Relaxed structures from a DFT study of one Au atom on free-standing pristine monolayer GaSe

They can include metastable forms and reference structures, such as a clean host or a free molecule. Learned potentials proposed many of the starting structures, and made any amorphous part.

A slab (AuGa32Se32, net moment 1 μB), relaxed in r2SCAN+rVV10:
65
Lattice="15.0029 0 0 -7.5014 12.9929 0 0 0 19" pbc="T T F"
Se 1.877 1.084 6.201
Se 5.627 1.078 6.191
Se 9.37 1.079 6.192
Se 13.123 1.083 6.2
Se -0.002 4.333 6.187
Se 3.747 4.335 6.185
Se 7.498 4.33 6.189
Se 11.25 4.336 6.184
Se -1.877 7.58 6.192
Se 1.874 7.58 6.19
Se 5.62 7.579 6.182
Se 9.379 7.579 6.18
Se -3.75 10.826 6.195
Se -0.001 10.828 6.196
Se 3.747 10.826 6.195
Se 7.5 10.828 6.197
Ga -0.002 2.17 7.344
Ga 11.241 2.172 7.349
Ga -1.879 5.413 7.347
Ga 1.874 5.415 7.347
Ga 5.623 5.416 7.345
Ga 9.374 5.417 7.342
Ga -3.755 8.66 7.349
Ga -0.001 8.662 7.349
Ga 3.749 8.66 7.349
Ga 7.499 8.654 7.34
Ga -5.624 11.908 7.349
Ga 5.621 11.908 7.349
Ga 3.759 2.173 7.351
Ga 7.498 2.164 7.351
Ga -1.874 11.911 7.358
Ga 1.872 11.911 7.358
Ga -0.002 2.175 9.775
Ga 3.763 2.173 9.785
Ga 7.5 2.164 9.782
Ga 11.238 2.175 9.783
Ga -1.881 5.412 9.778
Ga 1.876 5.411 9.778
Ga 5.62 5.413 9.776
Ga 9.377 5.413 9.773
Ga 7.501 8.645 9.775
Ga -3.754 8.662 9.781
Ga 0.001 8.662 9.779
Ga 3.752 8.662 9.781
Ga -5.619 11.907 9.781
Ga -1.877 11.914 9.789
Ga 1.875 11.914 9.789
Ga 5.616 11.907 9.78
Se 5.629 1.085 10.947
Se 9.371 1.086 10.945
Se -0.003 4.333 10.939
Se 3.752 4.336 10.942
Se 7.499 4.333 10.929
Se 11.246 4.337 10.941
Se -1.877 7.579 10.934
Se 1.875 7.578 10.935
Se 5.625 7.575 10.937
Se 9.376 7.575 10.935
Se -3.753 10.828 10.948
Se -0.001 10.827 10.939
Se 3.75 10.827 10.947
Se 1.86 1.077 10.951
Se 13.14 1.077 10.95
Se 7.501 10.841 10.951
Au 7.505 12.974 12.82

A slab (AuGa32Se32, net moment 1 μB), relaxed in r2SCAN+rVV10:
65
Lattice="15.0029 0 0 -7.5014 12.9929 0 0 0 19" pbc="T T F"
Se 1.847 1.064 6.195
Se 5.596 1.066 6.192
Se 9.347 1.065 6.192
Se 13.098 1.065 6.188
Se -0.03 4.314 6.196
Se 3.724 4.313 6.195
Se 7.475 4.309 6.18
Se 11.219 4.309 6.179
Se -1.902 7.568 6.179
Se 1.846 7.564 6.187
Se 5.595 7.566 6.18
Se 9.348 7.562 6.184
Se -3.775 10.81 6.181
Se -0.029 10.811 6.192
Se 3.721 10.81 6.192
Se 7.468 10.809 6.181
Ga -0.031 2.146 7.345
Ga 7.472 2.149 7.348
Ga 11.223 2.149 7.347
Ga -1.915 5.402 7.338
Ga 1.847 5.4 7.344
Ga 5.606 5.402 7.342
Ga 9.347 5.395 7.341
Ga -3.779 8.646 7.341
Ga -0.03 8.644 7.347
Ga 3.723 8.644 7.347
Ga 7.471 8.645 7.341
Ga -5.655 11.883 7.342
Ga -1.906 11.892 7.348
Ga 5.598 11.892 7.347
Ga 3.722 2.147 7.351
Ga 1.846 11.893 7.35
Ga -0.034 2.138 9.778
Ga 3.726 2.145 9.785
Ga 7.472 2.151 9.781
Ga 11.224 2.151 9.78
Ga -1.923 5.407 9.774
Ga 1.852 5.407 9.777
Ga 5.608 5.401 9.776
Ga 9.347 5.396 9.773
Ga -3.78 8.646 9.772
Ga -0.031 8.642 9.779
Ga 3.724 8.643 9.78
Ga 7.472 8.645 9.772
Ga -5.653 11.883 9.777
Ga -1.907 11.892 9.78
Ga 1.847 11.892 9.781
Ga 5.6 11.892 9.78
Se 5.598 1.065 10.943
Se 9.348 1.066 10.936
Se 13.098 1.065 10.943
Se -0.013 4.304 10.946
Se 7.477 4.316 10.937
Se 11.218 4.316 10.937
Se -1.909 7.565 10.936
Se 1.846 7.562 10.943
Se 5.601 7.564 10.935
Se 9.348 7.562 10.928
Se -3.779 10.805 10.936
Se -0.03 10.809 10.936
Se 3.723 10.809 10.936
Se 7.473 10.805 10.935
Se 1.845 1.076 10.956
Se 3.711 4.309 10.954
Au 1.755 3.305 12.821

A slab (AuGa32Se32, net moment 1 μB), relaxed in r2SCAN+rVV10:
65
Lattice="15.0029 0 0 -7.5014 12.9929 0 0 0 19" pbc="T T F"
Se 5.626 1.065 6.146
Se 9.374 1.065 6.146
Se 3.747 4.319 6.145
Se 7.5 4.316 6.148
Se 11.253 4.319 6.145
Se 5.616 7.561 6.14
Se 9.384 7.561 6.14
Se -3.749 10.81 6.147
Se 3.746 10.81 6.147
Se 1.873 1.072 6.154
Se 13.127 1.072 6.154
Se -0.002 4.311 6.163
Se -1.876 7.563 6.156
Se 1.873 7.563 6.156
Se -0.002 10.811 6.154
Se 7.5 10.811 6.165
Ga -0.002 2.146 7.324
Ga 7.5 2.149 7.305
Ga 3.755 2.155 7.308
Ga 11.244 2.155 7.308
Ga -1.879 5.397 7.314
Ga 1.876 5.397 7.314
Ga 5.622 5.398 7.305
Ga 9.377 5.398 7.305
Ga -3.752 8.647 7.31
Ga -0.002 8.647 7.314
Ga 3.749 8.647 7.31
Ga 7.5 8.632 7.294
Ga -5.619 11.899 7.303
Ga -1.877 11.896 7.31
Ga 1.874 11.896 7.31
Ga 5.615 11.899 7.303
Ga 7.5 2.148 9.735
Ga 3.747 2.156 9.741
Ga 11.252 2.156 9.741
Ga -1.879 5.396 9.745
Ga 1.876 5.396 9.745
Ga 5.622 5.394 9.737
Ga 9.378 5.394 9.737
Ga -3.754 8.648 9.742
Ga -0.002 8.648 9.744
Ga 3.751 8.648 9.742
Ga 7.5 8.597 9.729
Ga -5.599 11.911 9.734
Ga -1.877 11.897 9.743
Ga 1.874 11.897 9.743
Ga 5.596 11.911 9.734
Ga -0.002 2.144 9.76
Se 1.875 1.063 10.924
Se 5.625 1.071 10.895
Se 9.374 1.071 10.895
Se 13.125 1.062 10.924
Se -0.002 4.315 10.906
Se 3.753 4.318 10.901
Se 7.5 4.314 10.892
Se 11.247 4.318 10.901
Se -1.878 7.565 10.9
Se 1.875 7.565 10.9
Se 5.622 7.556 10.903
Se 9.378 7.556 10.903
Se -3.752 10.812 10.908
Se -0.002 10.814 10.9
Se 3.749 10.812 10.908
Se 7.5 10.835 10.872
Au 7.498 12.502 12.86

A slab (AuGa32Se32, net moment 1 μB), relaxed in r2SCAN+rVV10:
65
Lattice="15.0029 0 0 -7.5014 12.9929 0 0 0 19" pbc="T T F"
Se 5.62 1.084 6.941
Se 13.162 1.117 6.869
Se 3.764 4.315 6.935
Se 7.498 4.32 6.91
Se 11.273 4.327 6.939
Se -1.872 7.574 6.926
Se 1.873 7.569 6.927
Se -0.007 10.817 6.931
Se 3.708 10.809 6.853
Se 9.38 1.077 6.96
Se 0.021 4.299 6.997
Se 5.652 7.582 6.965
Se 9.376 7.592 6.975
Se -3.768 10.837 7.012
Se 7.555 10.81 6.96
Se 1.859 1.055 7.098
Ga 5.621 11.906 7.942
Ga 11.288 2.143 8.082
Ga 3.775 2.174 8.145
Ga 7.495 2.171 8.1
Ga -1.862 5.42 8.104
Ga 1.907 5.412 8.1
Ga 5.637 5.399 8.099
Ga 9.375 5.394 8.068
Ga -3.729 8.65 8.123
Ga -0.003 8.653 8.094
Ga 3.749 8.669 8.063
Ga -1.856 11.918 8.105
Ga 1.875 11.898 8.092
Ga -0.044 2.151 8.199
Ga 7.508 8.668 8.154
Ga -5.633 11.875 8.24
Ga 4.796 12.335 10.185
Ga 11.26 1.999 10.521
Ga 7.485 2.176 10.534
Ga -1.871 5.405 10.531
Ga 1.934 5.45 10.52
Ga 5.639 5.405 10.534
Ga 9.391 5.362 10.481
Ga -0.006 8.639 10.53
Ga 3.755 8.673 10.492
Ga -1.831 11.918 10.526
Ga 1.795 11.884 10.535
Ga 3.777 2.175 10.572
Ga -3.713 8.637 10.551
Ga 7.522 8.631 10.592
Ga -0.015 2.229 10.653
Ga -5.581 11.822 10.682
Se 11.243 4.283 11.608
Se 1.899 1.086 11.719
Se 5.643 1.077 11.715
Se 9.33 1.056 11.696
Se 3.773 4.344 11.715
Se 7.516 4.334 11.689
Se 0.07 4.432 11.695
Se -1.859 7.549 11.714
Se 9.42 7.489 11.657
Se 1.902 7.599 11.674
Se 5.606 7.578 11.684
Se -3.62 10.807 11.715
Se -0.025 10.79 11.711
Se 3.652 10.788 11.706
Se 13.117 1.589 12.147
Se 7.96 10.477 12.139
Au 6.492 12.355 12.06

A slab (AuGa32Se32, net moment 1 μB), relaxed in r2SCAN+rVV10:
65
Lattice="15.0029 0 0 -7.5014 12.9929 0 0 0 19" pbc="T T F"
Se 1.953 1.128 6.843
Se 5.704 1.079 6.893
Se -0.007 4.371 6.872
Se 3.785 4.402 6.896
Se 7.542 4.356 6.93
Se -3.721 10.805 6.874
Se 9.457 1.073 7.022
Se 11.263 4.297 7.026
Se -1.892 7.57 6.987
Se 1.88 7.595 6.971
Se 9.352 7.607 7.025
Se 5.656 7.655 7.019
Se 0.013 10.825 6.972
Se 3.769 10.839 7.04
Se 13.189 1.039 7.188
Se 7.492 10.903 7.188
Ga 3.836 2.215 7.99
Ga 0.137 2.234 8.063
Ga 7.55 2.187 8.087
Ga -1.856 5.399 8.131
Ga 1.867 5.407 8.077
Ga 5.669 5.449 8.087
Ga -3.755 8.689 8.13
Ga -0.007 8.659 8.124
Ga -1.886 11.911 8.077
Ga -5.503 11.996 8.063
Ga 9.388 5.421 8.155
Ga 3.737 8.668 8.172
Ga 1.874 11.897 8.172
Ga 11.292 2.163 8.253
Ga 7.517 8.697 8.251
Ga 5.57 11.88 8.399
Ga 3.959 2.287 10.411
Ga 7.552 2.184 10.509
Ga 0.371 2.269 10.476
Ga 1.845 5.362 10.516
Ga 5.668 5.452 10.51
Ga -1.935 11.915 10.517
Ga -5.351 12.184 10.477
Ga -1.884 5.368 10.565
Ga 9.385 5.419 10.586
Ga -0.051 8.634 10.551
Ga 3.665 8.573 10.604
Ga -3.796 8.678 10.564
Ga 1.756 11.881 10.603
Ga 11.265 2.11 10.681
Ga 7.459 8.699 10.679
Ga 5.255 11.697 10.842
Au 7.432 12.953 11.216
Se 5.695 1.102 11.641
Se 3.8 4.383 11.637
Se 9.312 1.067 11.74
Se -0.009 4.277 11.749
Se 7.5 4.331 11.701
Se 1.782 7.478 11.712
Se 5.578 7.532 11.743
Se -1.919 7.557 11.699
Se -0.135 10.801 11.712
Se -3.804 10.85 11.747
Se 2.285 1.321 11.846
Se 11.25 4.331 11.753
Se 9.375 7.578 11.753
Se 3.41 10.632 11.901
Se 12.73 0.889 12.157
Se 7.133 10.58 12.154

A slab (AuGa32Se32, net moment 1 μB), relaxed in r2SCAN+rVV10:
65
Lattice="15.0029 0 0 -7.5014 12.9929 0 0 0 19" pbc="T T F"
Se 1.929 1.116 6.989
Se 13.071 1.115 6.992
Se 7.5 10.764 6.989
Se 5.628 1.085 7.142
Se 9.371 1.085 7.142
Se 3.752 4.334 7.142
Se 7.5 4.332 7.11
Se 11.247 4.334 7.141
Se -0.002 4.388 7.09
Se -1.875 7.581 7.123
Se 1.873 7.58 7.122
Se 5.624 7.576 7.142
Se 9.376 7.576 7.141
Se -3.703 10.8 7.091
Se -0.001 10.826 7.123
Se 3.701 10.8 7.09
Ga -0.001 2.193 8.177
Ga -5.604 11.897 8.175
Ga 5.602 11.897 8.179
Ga 3.728 2.154 8.279
Ga 7.5 2.178 8.287
Ga 11.271 2.155 8.279
Ga -1.88 5.423 8.285
Ga 1.877 5.423 8.285
Ga 5.634 5.408 8.288
Ga 9.365 5.409 8.287
Ga -3.746 8.655 8.285
Ga -0.001 8.662 8.284
Ga 3.743 8.656 8.285
Ga 7.5 8.687 8.279
Ga -1.867 11.909 8.286
Ga 1.866 11.908 8.286
Au 0.001 0 9.499
Ga 3.729 2.154 10.723
Ga 7.5 2.178 10.714
Ga 11.271 2.155 10.723
Ga -1.88 5.423 10.715
Ga 1.876 5.423 10.715
Ga 5.634 5.408 10.714
Ga 9.365 5.408 10.713
Ga -3.746 8.655 10.715
Ga -0.001 8.662 10.717
Ga 3.743 8.656 10.715
Ga 7.5 8.686 10.723
Ga -1.868 11.908 10.716
Ga 1.866 11.908 10.716
Ga -0.001 2.192 10.822
Ga -5.605 11.897 10.825
Ga 5.602 11.897 10.822
Se 5.629 1.085 11.86
Se 9.371 1.085 11.86
Se 3.752 4.334 11.86
Se 7.5 4.332 11.891
Se 11.247 4.334 11.86
Se -0.002 4.388 11.91
Se -1.875 7.58 11.878
Se 1.873 7.58 11.879
Se 5.624 7.576 11.859
Se 9.376 7.575 11.86
Se -3.704 10.799 11.911
Se -0.001 10.826 11.878
Se 3.701 10.8 11.912
Se 1.929 1.115 12.011
Se 13.072 1.114 12.008
Se 7.499 10.765 12.011

A slab (AuGa32Se32, net moment 1 μB), relaxed in r2SCAN+rVV10:
65
Lattice="15.0029 0 0 -7.5014 12.9929 0 0 0 19" pbc="T T F"
Se 13.13 1.084 6.118
Se 1.892 1.069 7.082
Se 9.365 1.068 7.083
Se 3.757 4.334 7.12
Se 7.503 4.333 7.116
Se -0.003 4.351 7.082
Se 11.262 4.353 7.083
Se -1.872 7.573 7.135
Se 5.629 7.578 7.119
Se -3.754 10.832 7.137
Se 0.01 10.832 7.133
Se 3.734 10.825 7.085
Se 7.524 10.825 7.084
Se 5.629 1.093 7.155
Se 1.886 7.576 7.155
Se 9.372 7.576 7.154
Ga -0.24 2.027 7.829
Ga 11.498 2.027 7.826
Ga 5.629 12.193 7.831
Ga 3.728 2.178 8.287
Ga 7.529 2.179 8.286
Ga -1.872 5.393 8.283
Ga 1.876 5.388 8.287
Ga 5.631 5.415 8.284
Ga 9.382 5.388 8.286
Ga -3.743 8.665 8.288
Ga -0.002 8.667 8.288
Ga 3.777 8.678 8.287
Ga 7.482 8.679 8.287
Ga -5.642 11.923 8.283
Ga -1.871 11.906 8.288
Ga 1.896 11.922 8.283
Au 13.129 1.087 9.5
Ga 3.728 2.178 10.714
Ga 7.529 2.179 10.714
Ga -1.872 5.394 10.717
Ga 1.876 5.388 10.714
Ga 5.631 5.415 10.717
Ga 9.382 5.388 10.714
Ga -3.743 8.665 10.713
Ga -0.002 8.667 10.713
Ga 3.777 8.678 10.714
Ga 7.482 8.679 10.714
Ga -5.642 11.923 10.717
Ga -1.871 11.906 10.713
Ga 1.896 11.922 10.717
Ga -0.24 2.027 11.171
Ga 11.498 2.027 11.175
Ga 5.63 12.192 11.17
Se 5.629 1.093 11.846
Se 1.886 7.576 11.845
Se 9.372 7.576 11.846
Se 1.892 1.069 11.919
Se 9.365 1.069 11.917
Se 3.757 4.334 11.88
Se 7.503 4.333 11.884
Se -0.003 4.351 11.918
Se 11.262 4.353 11.918
Se -1.872 7.573 11.866
Se 5.629 7.578 11.882
Se -3.754 10.832 11.864
Se 0.01 10.832 11.868
Se 3.734 10.825 11.915
Se 7.525 10.825 11.917
Se 13.13 1.084 12.882

A slab (AuGa32Se32, net moment 1 μB), relaxed in r2SCAN+rVV10:
65
Lattice="15.0029 0 0 -7.5014 12.9929 0 0 0 19" pbc="T T F"
Se 3.664 10.726 6.981
Se 7.585 10.727 6.981
Se 1.844 1.106 7.148
Se 5.624 1.102 7.118
Se 9.405 1.106 7.145
Se 13.126 1.272 7.117
Se 3.736 4.33 7.132
Se 7.513 4.33 7.133
Se 0.003 4.432 7.094
Se 11.246 4.432 7.093
Se -1.877 7.642 7.138
Se 1.848 7.568 7.101
Se 9.399 7.569 7.103
Se 5.625 7.561 7.177
Se -3.771 10.868 7.164
Se 0.016 10.869 7.164
Ga 5.624 11.18 8.249
Ga 3.745 2.167 8.29
Ga 7.504 2.165 8.289
Ga 0.018 2.303 8.283
Ga 11.23 2.302 8.281
Ga 1.869 5.44 8.292
Ga 5.624 5.378 8.294
Ga 9.381 5.44 8.291
Ga -1.877 5.472 8.286
Ga 3.703 8.625 8.287
Ga 7.544 8.628 8.29
Ga -3.768 8.687 8.292
Ga 0.013 8.687 8.293
Ga -5.694 11.928 8.286
Ga -1.878 11.947 8.295
Ga 1.939 11.928 8.285
Au 13.132 0.286 9.521
Ga 3.744 2.165 10.723
Ga 7.504 2.165 10.723
Ga 0.016 2.305 10.739
Ga 11.232 2.305 10.739
Ga 1.869 5.441 10.723
Ga 5.624 5.376 10.719
Ga 9.381 5.44 10.723
Ga -1.877 5.473 10.731
Ga 3.702 8.626 10.726
Ga 7.547 8.625 10.728
Ga -3.767 8.687 10.722
Ga 0.014 8.687 10.722
Ga 5.627 11.107 10.695
Ga -5.699 11.926 10.723
Ga -1.877 11.946 10.718
Ga 1.945 11.926 10.723
Se 5.624 7.558 11.837
Se -3.773 10.87 11.846
Se 0.019 10.87 11.846
Se 1.844 1.103 11.866
Se 5.624 1.102 11.894
Se 9.404 1.104 11.866
Se 13.126 1.273 11.901
Se 3.735 4.33 11.88
Se 7.513 4.329 11.879
Se 0.004 4.436 11.924
Se 11.245 4.435 11.924
Se -1.877 7.645 11.877
Se 1.849 7.569 11.912
Se 9.401 7.569 11.912
Se 3.674 10.733 12.017
Se 7.576 10.732 12.019

A slab (AuGa32Se32, net moment 1 μB), relaxed in r2SCAN+rVV10:
65
Lattice="15.0029 0 0 -7.5014 12.9929 0 0 0 19" pbc="T T F"
Se 7.682 10.738 6.805
Se 13.123 1.162 7.012
Se 3.702 10.819 7.019
Se 5.629 1.098 7.13
Se 3.765 4.339 7.14
Se 7.505 4.345 7.13
Se -1.833 7.574 7.131
Se 1.872 1.069 7.198
Se 9.382 1.096 7.21
Se 0.022 4.324 7.183
Se 11.274 4.323 7.157
Se 1.91 7.593 7.184
Se 5.652 7.612 7.198
Se 9.416 7.568 7.162
Se -3.705 10.823 7.168
Se 0.036 10.838 7.154
Ga 5.716 11.882 7.826
Ga -0.029 2.14 8.317
Ga 3.765 2.177 8.312
Ga 7.479 2.195 8.314
Ga 11.28 2.153 8.339
Ga -1.861 5.421 8.313
Ga 1.904 5.416 8.321
Ga 5.638 5.419 8.312
Ga 9.39 5.399 8.299
Ga -3.699 8.647 8.302
Ga 0.017 8.675 8.313
Ga 3.778 8.724 8.32
Ga 7.555 8.725 8.284
Ga -5.642 11.857 8.284
Ga -1.836 11.932 8.298
Ga 1.917 11.918 8.34
Au 6.713 11.31 9.95
Ga 4.716 12.455 10.621
Ga 3.747 2.181 10.741
Ga 7.459 2.206 10.743
Ga -1.86 5.427 10.744
Ga 1.895 5.42 10.743
Ga 5.626 5.433 10.741
Ga 9.379 5.412 10.719
Ga -3.697 8.644 10.73
Ga 0.012 8.671 10.745
Ga -1.855 11.935 10.718
Ga -0.064 2.127 10.756
Ga 11.244 2.245 10.783
Ga 7.575 8.703 10.786
Ga 3.768 8.759 10.758
Ga -5.612 11.852 10.785
Ga 1.817 11.904 10.783
Se 1.861 1.067 11.855
Se 5.611 1.094 11.907
Se 9.339 1.122 11.883
Se 0.017 4.323 11.876
Se 3.76 4.342 11.912
Se 7.499 4.362 11.907
Se 11.242 4.398 11.917
Se 9.428 7.549 11.87
Se -1.837 7.576 11.919
Se 1.905 7.594 11.877
Se 5.649 7.622 11.857
Se -3.684 10.822 11.864
Se -0.047 10.829 11.921
Se 13.076 1.232 12.083
Se 3.614 10.823 12.079
Se 7.74 10.706 12.195

A slab (AuGa32Se32, net moment 1 μB), relaxed in r2SCAN+rVV10:
65
Lattice="15.0029 0 0 -7.5014 12.9929 0 0 0 19" pbc="T T F"
Se 7.316 10.738 6.809
Se 1.875 1.161 7.013
Se -3.705 10.819 7.019
Se 9.37 1.097 7.129
Se 7.494 4.345 7.129
Se 11.234 4.339 7.138
Se 1.83 7.573 7.133
Se 5.617 1.096 7.206
Se 13.127 1.069 7.193
Se -0.026 4.323 7.18
Se 3.725 4.323 7.152
Se -1.913 7.592 7.179
Se 5.583 7.567 7.16
Se 9.347 7.613 7.194
Se -0.039 10.838 7.15
Se 3.702 10.824 7.161
Ga -5.719 11.881 7.828
Ga 0.023 2.14 8.315
Ga 3.72 2.154 8.337
Ga 7.519 2.194 8.311
Ga 11.235 2.177 8.309
Ga -1.907 5.416 8.317
Ga 1.858 5.418 8.311
Ga 5.607 5.398 8.296
Ga 9.361 5.421 8.309
Ga 3.698 8.649 8.299
Ga -3.781 8.722 8.317
Ga -0.022 8.675 8.311
Ga 7.445 8.723 8.283
Ga -1.918 11.919 8.338
Ga 1.834 11.93 8.295
Ga 5.635 11.859 8.282
Au 8.288 11.318 9.952
Ga -4.713 12.454 10.62
Ga 7.54 2.206 10.74
Ga 11.254 2.181 10.737
Ga -1.898 5.42 10.74
Ga 1.858 5.423 10.742
Ga 5.619 5.411 10.716
Ga 9.374 5.435 10.738
Ga 3.696 8.647 10.727
Ga -0.017 8.672 10.742
Ga 1.851 11.932 10.715
Ga 0.061 2.128 10.754
Ga 3.758 2.246 10.781
Ga 7.427 8.705 10.783
Ga -3.77 8.757 10.755
Ga -1.819 11.906 10.781
Ga 5.606 11.853 10.783
Se 5.661 1.122 11.883
Se 9.39 1.093 11.901
Se 13.138 1.067 11.854
Se -0.021 4.323 11.874
Se 11.239 4.342 11.907
Se 3.758 4.398 11.917
Se 7.501 4.363 11.903
Se 5.574 7.55 11.865
Se -1.908 7.593 11.876
Se 1.836 7.575 11.911
Se 9.351 7.623 11.855
Se 0.044 10.829 11.919
Se 3.681 10.823 11.862
Se 1.925 1.232 12.078
Se -3.614 10.821 12.077
Se 7.259 10.707 12.191

A slab (AuGa32Se32, net moment 1 μB), relaxed in r2SCAN+rVV10:
65
Lattice="15.0029 0 0 -7.5014 12.9929 0 0 0 19" pbc="T T F"
Se 12.959 0.953 6.807
Se 1.944 1.032 7.015
Se 0.018 4.366 7.016
Se 7.512 4.306 7.132
Se 9.377 7.547 7.141
Se 5.637 7.553 7.131
Se -0.026 10.78 7.133
Se 9.346 1.04 7.164
Se 5.607 1.053 7.157
Se 3.76 4.305 7.21
Se 11.269 4.278 7.197
Se -1.881 7.53 7.183
Se 1.867 7.529 7.154
Se -3.769 10.799 7.183
Se 3.725 10.774 7.164
Se 7.492 10.821 7.197
Ga -0.071 2.091 7.824
Ga 3.726 2.134 8.341
Ga 7.48 2.147 8.3
Ga 11.28 2.074 8.285
Ga -1.834 5.346 8.319
Ga 1.863 5.361 8.341
Ga 5.663 5.403 8.315
Ga 9.377 5.385 8.312
Ga -3.763 8.623 8.32
Ga 0.002 8.627 8.313
Ga 3.75 8.604 8.298
Ga 7.505 8.629 8.312
Ga -5.636 11.932 8.319
Ga -1.877 11.882 8.314
Ga 1.839 11.858 8.302
Ga 5.588 11.931 8.284
Au 13.942 1.509 9.946
Ga 0.926 2.668 10.622
Ga 7.497 2.15 10.72
Ga 5.683 5.415 10.744
Ga 9.396 5.389 10.741
Ga -3.755 8.628 10.743
Ga 0.002 8.633 10.745
Ga 3.762 8.617 10.718
Ga 7.518 8.642 10.741
Ga -1.872 11.879 10.745
Ga 1.836 11.857 10.73
Ga 3.824 2.121 10.785
Ga 11.255 2.067 10.786
Ga -1.798 5.337 10.758
Ga 1.9 5.452 10.784
Ga 5.57 11.91 10.786
Ga -5.627 11.969 10.758
Se 5.689 1.044 11.92
Se 9.327 1.039 11.867
Se 3.804 4.331 11.885
Se 7.532 4.303 11.907
Se 11.281 4.275 11.857
Se -1.877 7.532 11.877
Se 1.9 7.605 11.921
Se 5.644 7.572 11.906
Se 9.383 7.55 11.911
Se -3.765 10.802 11.877
Se -0.021 10.784 11.917
Se 3.715 10.758 11.865
Se 7.496 10.831 11.857
Se 2.03 1.039 12.082
Se 0.066 4.438 12.081
Se 12.906 0.922 12.193

A slab (AuGa32Se32, net moment 1 μB), relaxed in r2SCAN+rVV10:
65
Lattice="15.0029 0 0 -7.5014 12.9929 0 0 0 19" pbc="T T F"
Se 7.499 10.86 6.119
Se 1.868 1.135 7.082
Se 5.627 1.118 7.12
Se 9.373 1.118 7.12
Se 13.132 1.135 7.082
Se -0.002 4.357 7.137
Se 7.499 4.363 7.115
Se -1.884 7.617 7.133
Se 1.88 7.617 7.133
Se 5.603 7.608 7.085
Se 9.396 7.608 7.084
Se -3.739 10.846 7.083
Se 3.735 10.846 7.083
Se 3.757 4.36 7.155
Se 11.242 4.36 7.155
Se -0.002 10.869 7.155
Ga 7.5 8.975 7.827
Ga -5.871 11.803 7.829
Ga 5.867 11.803 7.829
Ga -0.001 2.177 8.282
Ga 3.746 2.171 8.287
Ga 7.5 2.201 8.283
Ga 11.254 2.171 8.287
Ga -1.874 5.451 8.288
Ga 1.87 5.451 8.287
Ga 5.648 5.462 8.287
Ga 9.351 5.462 8.286
Ga -3.77 8.707 8.283
Ga -0.002 8.689 8.287
Ga 3.766 8.707 8.283
Ga -1.902 11.955 8.286
Ga 1.899 11.955 8.287
Au 7.5 10.859 9.5
Ga -0.002 2.177 10.716
Ga 3.746 2.171 10.714
Ga 7.5 2.201 10.717
Ga 11.254 2.171 10.714
Ga -1.873 5.451 10.713
Ga 1.87 5.451 10.712
Ga 5.648 5.462 10.714
Ga 9.351 5.462 10.714
Ga -3.77 8.707 10.717
Ga -0.002 8.689 10.712
Ga 3.766 8.707 10.717
Ga -1.902 11.955 10.714
Ga 1.899 11.955 10.714
Ga 7.5 8.975 11.172
Ga -5.872 11.803 11.171
Ga 5.868 11.803 11.171
Se 3.757 4.36 11.846
Se 11.243 4.36 11.845
Se -0.002 10.869 11.845
Se 1.867 1.135 11.918
Se 5.627 1.118 11.88
Se 9.373 1.118 11.881
Se 13.133 1.136 11.917
Se -0.002 4.357 11.863
Se 7.5 4.363 11.885
Se -1.883 7.617 11.867
Se 1.88 7.617 11.866
Se 5.603 7.608 11.916
Se 9.396 7.608 11.916
Se -3.739 10.846 11.918
Se 3.736 10.846 11.917
Se 7.499 10.861 12.881
